Relaxed surfaces of CsYTiNbFO6 (P21)

Miller indices refer to the conventional cell with roughly a = 5.3 Å, b = 5.4 Å, c = 11.1 Å, beta = 90.2°. A slab's termination, or an adsorbate's site, needn't be the most stable one. Unless it was free, the lattice is the bulk crystal's, which may come from another functional.

A (100) slab (6 Cs, 6 F, 6 Nb, 36 O, 6 Ti and 6 Y atoms), relaxed in r2SCAN with the first 28 atoms held:
66
Lattice="5.3747 0 0 0 11.4131 0 0 0 31.6616" pbc="T T F"
F 2.55 0 12.373
O 1.048 2.041 12.886
O 1.052 9.39 12.914
O 3.739 2.039 13.469
O 3.736 9.388 13.497
F 5.238 0.016 14.01
Ti 0.035 2.312 14.511
Cs 2.807 5.746 14.46
Nb 0.019 9.107 14.485
Y 2.971 0.004 14.642
O 0.11 7.386 14.746
O 0.113 3.948 14.77
O 1.511 1.465 15.647
O 1.489 9.962 15.646
O 4.176 1.474 16.016
O 4.198 9.971 16.015
O 2.797 4.051 16.916
O 2.8 7.489 16.892
Y 0.284 0.02 17.019
Nb 2.707 2.329 17.176
Cs 0.12 5.691 17.201
Ti 2.723 9.125 17.151
F 2.55 0.008 17.652
O 1.048 2.049 18.165
O 1.052 9.398 18.193
O 3.739 2.047 18.748
O 3.736 9.396 18.776
F 5.238 0.024 19.288
F 1.327 10.281 7.932
O 4.052 9.642 8.1
O 4.459 1.245 8.223
Cs 2.867 5.727 8.737
O 0.249 7.481 9.149
Y 2.998 11.307 9.116
Nb 0.089 9.233 9.158
O 5.282 3.908 9.276
Ti 5.296 2.213 9.456
O 1.529 1.434 10.263
O 1.557 9.985 10.43
O 4.278 9.98 10.676
O 4.176 1.457 10.834
O 2.829 7.496 11.508
O 2.775 4.054 11.572
Cs 0.127 5.761 11.675
Ti 2.741 9.132 11.837
Y 0.327 11.378 11.784
Nb 2.697 2.33 11.897
Ti 0.053 2.304 19.825
Nb 0.01 9.107 19.765
Y 3.014 0.058 19.878
Cs 2.814 5.676 19.987
O 0.088 7.383 20.09
O 0.141 3.94 20.154
O 1.489 9.979 20.828
O 1.591 1.457 20.986
O 4.244 1.452 21.231
O 4.217 10.003 21.398
Ti 2.609 9.223 22.205
O 2.594 7.529 22.386
Y 0.311 0.13 22.546
Nb 2.776 2.204 22.503
O 2.937 3.955 22.512
Cs 0.179 5.709 22.924
O 1.771 10.192 23.438
O 1.365 1.794 23.562
F 4.014 1.155 23.73
